Relaxed structures: I4/mmm In(101) on Fd-3m NdMg2(110)

11 cells of In(101) on 2 of NdMg2(110), with [1-5-1] along [001]; the film is strained by +3.8% and −2.7% in the plane and −0.5% along its normal. The learned potential PET-MAD placed the film on the substrate, for up to three pairs of terminations. DFT then relaxed up to 6 Å on each side of the interface, with the rest of the substrate held and the rest of the film rigid, and the same atoms of each slab alone.

The interface (In55Mg32Nd16), relaxed in r2SCAN+rVV10:
103
Lattice="0 8.6529 0 -12.237 0 0 0 0 38.4" pbc="T T F"
Mg -9.175 3.1 7.32
Mg -3.057 3.1 7.32
Mg -6.123 7.702 7.323
Mg -0.004 7.702 7.323
Nd -9.188 0.013 8.82
Nd -3.07 0.013 8.82
Nd -12.23 2.142 8.818
Nd -6.112 2.142 8.818
Mg -10.713 5.399 8.787
Mg -7.652 5.405 8.792
Mg -4.595 5.399 8.787
Mg -1.534 5.405 8.792
Mg -9.177 3.219 10.34
Mg -3.059 3.219 10.34
Mg -6.119 7.589 10.344
Mg -0.001 7.589 10.344
Mg -10.705 1.079 11.883
Mg -7.648 1.082 11.883
Mg -4.586 1.079 11.883
Mg -1.53 1.082 11.883
Nd -6.125 4.32 11.867
Nd -0.006 4.32 11.867
Nd -9.176 6.495 11.862
Nd -3.058 6.495 11.862
Mg -9.181 3.262 13.419
Mg -3.059 3.261 13.418
Mg -6.118 7.554 13.416
Mg -0.005 7.553 13.426
Nd -3.067 0.011 14.925
Nd -6.113 2.148 14.912
Nd -12.227 2.152 14.906
Nd -9.192 8.646 14.92
Mg -10.713 5.411 14.985
Mg -7.651 5.409 14.972
Mg -4.585 5.403 14.975
Mg -1.528 5.405 14.981
Mg -6.119 7.549 16.445
Mg -9.182 3.266 16.453
Mg -3.052 3.263 16.47
Mg -0.004 7.548 16.468
Mg -10.707 1.071 17.937
Mg -7.645 1.077 17.915
Mg -4.593 1.093 17.948
Mg -1.527 1.066 17.896
Nd -6.109 4.272 18.142
Nd -12.222 4.314 18.224
Nd -9.176 6.546 18.236
Nd -3.089 6.477 18.218
In -9.189 3.286 19.382
In -2.948 3.266 19.422
In -6.125 7.494 19.368
In -0.022 7.552 19.432
In -3.109 0.185 20.464
In -0.004 1.895 20.491
In -6.167 2.052 20.514
In -9.052 0.277 20.56
In -4.558 5.282 20.99
In -7.633 5.373 20.977
In -10.717 5.46 20.977
In -1.684 5.736 21.205
In -2.227 2.667 22.508
In -0.625 8.002 22.932
In -10.667 1.49 23.047
In -7.14 0.716 23.051
In -5.078 3.2 23.22
In -8.593 3.686 23.199
In -9.459 7.072 23.175
In -12.139 4.383 23.266
In -5.97 6.463 23.283
In -3.801 8.621 23.294
In -1.712 0.373 25.77
In -5.05 1.16 25.77
In -8.387 1.946 25.77
In -11.724 2.733 25.77
In -2.825 3.519 25.77
In -6.162 4.306 25.77
In -9.499 5.093 25.77
In -0.6 5.879 25.77
In -3.937 6.666 25.77
In -7.274 7.453 25.77
In -10.612 8.239 25.77
In -8.757 0.086 28.377
In -12.094 0.873 28.377
In -3.194 1.66 28.377
In -6.532 2.446 28.377
In -9.869 3.233 28.377
In -0.969 4.02 28.377
In -4.307 4.806 28.377
In -7.644 5.593 28.377
In -10.981 6.379 28.377
In -2.082 7.166 28.377
In -5.419 7.953 28.377
In -6.899 0.58 31.062
In -10.237 1.367 31.062
In -1.337 2.153 31.062
In -4.674 2.94 31.062
In -8.012 3.727 31.062
In -11.349 4.513 31.062
In -2.449 5.3 31.062
In -5.787 6.087 31.062
In -9.124 6.873 31.062
In -0.225 7.66 31.062
In -3.562 8.446 31.062

The strained slab of I4/mmm In(101) alone (In55), relaxed in r2SCAN+rVV10:
55
Lattice="0 8.6529 0 -12.237 0 0 0 0 24" pbc="T T F"
In -0.208 1.038 6.749
In -3.543 1.82 6.748
In -6.876 2.605 6.748
In -10.217 3.394 6.745
In -1.319 4.184 6.748
In -4.654 4.968 6.75
In -7.992 5.753 6.75
In -11.327 6.542 6.747
In -2.426 7.327 6.748
In -9.105 0.25 6.752
In -5.766 8.111 6.75
In -7.153 0.672 9.385
In -10.493 1.462 9.384
In -1.595 2.248 9.384
In -4.928 3.034 9.384
In -8.267 3.818 9.383
In -11.603 4.605 9.382
In -2.703 5.396 9.384
In -6.043 6.178 9.385
In -9.38 6.966 9.384
In -0.476 7.753 9.383
In -3.816 8.539 9.384
In -1.87 0.37 12
In -5.208 1.157 12
In -8.545 1.943 12
In -11.882 2.73 12
In -2.983 3.516 12
In -6.32 4.303 12
In -9.658 5.09 12
In -0.758 5.876 12
In -4.095 6.663 12
In -7.433 7.449 12
In -10.77 8.236 12
In -8.915 0.083 14.607
In -0.015 0.87 14.607
In -3.352 1.657 14.607
In -6.69 2.443 14.607
In -10.027 3.23 14.607
In -1.127 4.016 14.607
In -4.465 4.803 14.607
In -7.802 5.59 14.607
In -11.139 6.376 14.607
In -2.24 7.163 14.607
In -5.577 7.95 14.607
In -7.057 0.577 17.291
In -10.395 1.364 17.291
In -1.495 2.15 17.291
In -4.832 2.937 17.291
In -8.17 3.724 17.291
In -11.507 4.51 17.291
In -2.607 5.297 17.291
In -5.945 6.083 17.291
In -9.282 6.87 17.291
In -0.383 7.657 17.291
In -3.72 8.443 17.291

The interface (In55Mg32Nd16), relaxed in r2SCAN+rVV10:
103
Lattice="0 8.6529 0 -12.237 0 0 0 0 38.4" pbc="T T F"
Mg -6.122 7.792 7.182
Mg -0.004 7.792 7.182
Nd -9.184 0.04 8.65
Nd -3.065 0.04 8.65
Mg -10.717 5.487 8.63
Mg -7.654 5.49 8.632
Mg -4.599 5.487 8.63
Mg -1.535 5.49 8.632
Nd -12.234 2.205 8.732
Nd -6.115 2.205 8.732
Mg -9.178 3.239 10.066
Mg -3.059 3.239 10.066
Mg -6.12 7.633 10.181
Mg -0.002 7.633 10.181
Nd -6.122 4.294 11.612
Nd -0.003 4.294 11.612
Mg -10.698 1.094 11.7
Mg -7.654 1.1 11.7
Mg -4.579 1.094 11.7
Mg -1.536 1.1 11.7
Nd -9.183 6.5 11.682
Nd -3.064 6.5 11.682
Mg -9.178 3.245 13.243
Mg -3.059 3.245 13.243
Mg -6.119 7.571 13.243
Mg 0 7.571 13.243
Nd -9.182 0.001 14.724
Nd -6.138 2.147 14.744
Nd -0.008 2.144 14.769
Mg -10.712 5.388 14.771
Mg -7.663 5.397 14.773
Mg -4.585 5.398 14.786
Mg -1.541 5.389 14.785
Nd -3.065 8.642 14.753
Mg -6.129 7.541 16.235
Mg -0.028 7.562 16.211
Mg -9.196 3.253 16.351
Mg -3.059 3.266 16.359
Mg -4.646 1.092 17.662
Mg -10.703 1.027 17.803
Mg -7.665 1.079 17.77
Nd -0.032 4.203 17.827
Nd -6.113 4.298 17.841
Mg -1.563 1.002 17.893
Nd -9.153 6.503 17.995
Nd -3.087 6.568 18.176
In -12.136 7.311 19.005
In -6.233 7.381 19.123
Mg -3.15 3.085 19.467
Mg -9.234 3.158 19.484
In -0.006 2.183 20.328
In -9.021 0.124 20.401
In -4.167 0.269 20.434
In -6.274 2.338 20.369
In -1.409 5.097 20.721
In -10.622 5.492 20.731
In -4.57 5.341 20.83
In -7.644 5.383 20.843
In -1.476 8.289 21.188
In -10.303 1.874 22.743
In -6.967 0.955 22.957
In -1.507 2.569 23.055
In -4.644 3.318 23.221
In -5.768 6.637 23.238
In -9.002 7.205 23.162
In -3.612 0.255 23.361
In -8.094 3.902 23.355
In -11.476 4.759 23.39
In -2.373 5.85 23.382
In -11.951 8.1 23.472
In -1.157 0.724 25.925
In -4.495 1.511 25.925
In -7.832 2.298 25.925
In -11.169 3.084 25.925
In -2.27 3.871 25.925
In -5.607 4.657 25.925
In -8.945 5.444 25.925
In -0.045 6.231 25.925
In -3.382 7.017 25.925
In -6.72 7.804 25.925
In -10.057 8.591 25.925
In -8.202 0.438 28.532
In -11.539 1.224 28.532
In -2.639 2.011 28.532
In -5.977 2.798 28.532
In -9.314 3.584 28.532
In -0.415 4.371 28.532
In -3.752 5.157 28.532
In -7.089 5.944 28.532
In -10.427 6.731 28.532
In -1.527 7.517 28.532
In -4.864 8.304 28.532
In -3.007 0.145 31.216
In -6.345 0.931 31.216
In -9.682 1.718 31.216
In -0.782 2.505 31.216
In -4.12 3.291 31.216
In -7.457 4.078 31.216
In -10.794 4.865 31.216
In -1.895 5.651 31.216
In -5.232 6.438 31.216
In -8.569 7.224 31.216
In -11.907 8.011 31.216

The interface (In55Mg32Nd16), relaxed in r2SCAN+rVV10:
103
Lattice="0 8.6529 0 -12.237 0 0 0 0 38.4" pbc="T T F"
Mg -10.707 1.082 7.697
Mg -7.652 1.075 7.695
Mg -4.589 1.082 7.697
Mg -1.533 1.075 7.695
Nd -6.122 4.267 7.801
Nd -0.004 4.267 7.801
Nd -9.173 6.535 7.795
Nd -3.054 6.535 7.795
Mg -9.176 3.301 9.072
Mg -3.058 3.301 9.072
Mg -12.236 7.504 9.066
Mg -6.117 7.504 9.066
Nd -6.122 2.215 10.591
Nd -0.004 2.215 10.591
Nd -9.182 8.6 10.595
Nd -3.063 8.6 10.595
Mg -10.706 5.409 10.696
Mg -7.645 5.405 10.697
Mg -4.588 5.409 10.696
Mg -1.526 5.405 10.697
Mg -9.178 3.245 12.206
Mg -3.059 3.245 12.206
Mg -6.119 7.571 12.206
Mg 0 7.571 12.206
Mg -10.713 1.087 13.73
Mg -7.647 1.083 13.721
Mg -4.586 1.084 13.72
Mg -1.522 1.085 13.721
Nd -12.215 4.354 13.698
Nd -6.117 4.352 13.682
Nd -9.179 6.427 13.706
Nd -3.055 6.452 13.685
Mg -9.169 3.201 15.322
Mg -3.043 3.214 15.284
Mg -12.223 7.607 15.294
Mg -6.131 7.59 15.264
Mg -4.543 5.428 16.628
Mg -10.725 5.374 16.738
Mg -7.621 5.366 16.72
Mg -1.546 5.431 16.672
Nd -3.037 0.031 16.845
Nd -9.183 8.638 16.801
Nd -6.101 2.133 16.908
Nd -0.015 2.191 16.94
Mg -6.006 7.493 18.281
Mg -9.127 3.185 18.433
Mg -3.069 3.289 18.351
Mg -0.073 7.534 18.366
In -5.805 4.515 19.128
In -0.316 4.538 19.25
In -9.203 6.351 19.178
In -3.059 6.604 19.237
In -7.706 0.72 19.679
In -4.571 1.051 19.735
In -10.709 0.913 19.75
In -1.514 1.153 19.8
In -6.834 6.613 21.114
In -7.573 3.361 21.191
In -10.466 3.711 21.202
In -3.015 4.468 21.241
In -11.404 6.798 21.222
In -6.141 0.871 22.442
In -3.095 1.658 22.474
In -4.301 6.984 22.503
In -9.216 0.277 22.631
In -12.051 1.482 22.632
In -0.608 4.486 22.898
In -8.992 5.768 22.929
In -1.462 7.578 22.865
In -5.427 4.071 22.973
In -2.829 0.429 25.464
In -6.167 1.216 25.464
In -9.504 2.002 25.464
In -0.605 2.789 25.464
In -3.942 3.576 25.464
In -7.279 4.362 25.464
In -10.617 5.149 25.464
In -1.717 5.936 25.464
In -5.054 6.722 25.464
In -8.392 7.509 25.464
In -11.729 8.295 25.464
In -9.874 0.143 28.071
In -0.974 0.929 28.071
In -4.312 1.716 28.071
In -7.649 2.502 28.071
In -10.986 3.289 28.071
In -2.087 4.076 28.071
In -5.424 4.862 28.071
In -8.761 5.649 28.071
In -12.099 6.436 28.071
In -3.199 7.222 28.071
In -6.537 8.009 28.071
In -8.017 0.636 30.756
In -11.354 1.423 30.756
In -2.454 2.21 30.756
In -5.792 2.996 30.756
In -9.129 3.783 30.756
In -0.23 4.569 30.756
In -3.567 5.356 30.756
In -6.904 6.143 30.756
In -10.242 6.929 30.756
In -1.342 7.716 30.756
In -4.679 8.502 30.756
